Relaxed point defects in Na3OI (Pm-3m)

Each is one defect in a periodic cell, named by the atoms that it adds and removes. Nearby atoms may have rearranged, and its site needn't be the most stable one. Unless it was free, the lattice is the bulk crystal's, which may come from another functional.

One Na vacancy (I10Na29O10, charge -1), relaxed in r2SCAN+rVV10:
49
Lattice="9.2813 -4.6406 0 4.6406 9.2813 0 0 4.6406 9.2813" pbc="T T T"
Na 9.384 -2.408 -0.001
Na 4.545 -2.231 0.003
Na 7.096 -0.059 0.007
O 4.91 0.001 -0.001
Na 9.283 2.319 0.004
Na 2.357 4.643 0.002
O 4.639 4.64 0
Na 4.69 7.036 0
Na 4.587 -0.004 2.243
Na 4.694 9.282 2.243
Na 9.311 -0.021 2.324
I 2.334 2.327 2.325
I 6.984 2.331 2.329
I 11.58 2.304 2.336
Na 4.638 4.641 2.322
Na 9.254 4.657 2.32
I 6.96 6.949 2.334
I 11.603 6.954 2.355
O 4.638 0.004 4.62
Na 6.96 -0.001 4.636
Na 0.014 2.316 4.636
Na 4.638 2.322 4.635
Na 9.284 2.315 4.647
Na 2.321 4.644 4.647
O 9.28 4.641 4.64
Na 11.609 4.627 4.62
Na 4.639 6.958 4.646
Na 9.287 6.967 4.64
O 4.645 9.276 4.625
Na 6.963 9.283 4.615
O 9.288 -0.004 4.654
O 4.637 4.642 4.655
Na 6.953 4.634 4.671
I 6.964 2.319 6.93
I 11.589 6.944 6.943
I 2.333 6.966 6.948
I 6.988 6.966 6.946
Na 9.253 9.302 6.949
I 6.948 11.592 6.943
Na 9.334 -0.007 7.03
Na 4.584 4.635 7.036
Na 9.317 4.628 6.958
Na 4.637 9.286 6.96
O 9.358 4.623 9.279
Na 4.598 6.883 9.274
Na 6.922 9.283 9.27
O 9.204 9.298 9.278
Na 11.472 9.325 9.266
O 13.662 9.279 9.277

O in place of one I atom (I9Na30O11, charge -1), relaxed in r2SCAN+rVV10:
50
Lattice="9.2813 -4.6406 0 4.6406 9.2813 0 0 4.6406 9.2813" pbc="T T T"
Na 6.956 -0.023 0.047
O 9.304 -0.02 0.026
Na 9.337 2.29 0.012
O 4.619 4.616 0.027
O 9.279 4.632 0.004
Na 11.641 4.688 0.033
Na 4.615 6.955 0.039
Na 9.273 6.98 0.033
Na 2.322 0.192 0.09
Na 9.64 -2.36 0.225
Na 4.3 2.276 0.224
Na 2.322 4.333 0.25
O 2.33 1.987 1.628
I 6.992 -2.322 2.328
Na 9.327 -0.092 2.319
Na 4.194 0.336 2.258
I 6.945 2.31 2.318
I 11.606 2.292 2.32
Na 4.588 4.556 2.317
Na 9.28 4.641 2.318
I 6.966 6.927 2.323
Na 5.095 9.644 2.266
O 4.599 0.046 4.616
Na 6.923 0.004 4.575
O 9.294 -0.016 4.619
Na 0.02 2.33 4.635
Na 4.617 2.335 4.631
Na 9.28 2.322 4.625
Na 2.319 4.624 4.621
O 4.626 4.634 4.616
Na 6.967 4.647 4.638
O 9.291 4.649 4.633
Na 11.64 4.661 4.575
Na 4.65 6.996 4.56
Na 9.273 6.994 4.594
O 4.686 9.323 4.627
Na 6.962 9.33 4.653
I 6.969 2.313 6.938
I 2.337 6.974 6.855
I 11.597 6.965 6.935
Na 9.279 0.01 6.97
I 2.313 2.324 6.96
Na 9.319 4.607 6.988
Na 4.648 4.674 6.965
I 6.975 6.958 6.952
Na 4.615 9.257 6.995
Na 9.286 9.284 6.963
O 4.659 4.617 9.247
Na 6.932 9.229 9.274
O 4.638 13.893 9.254
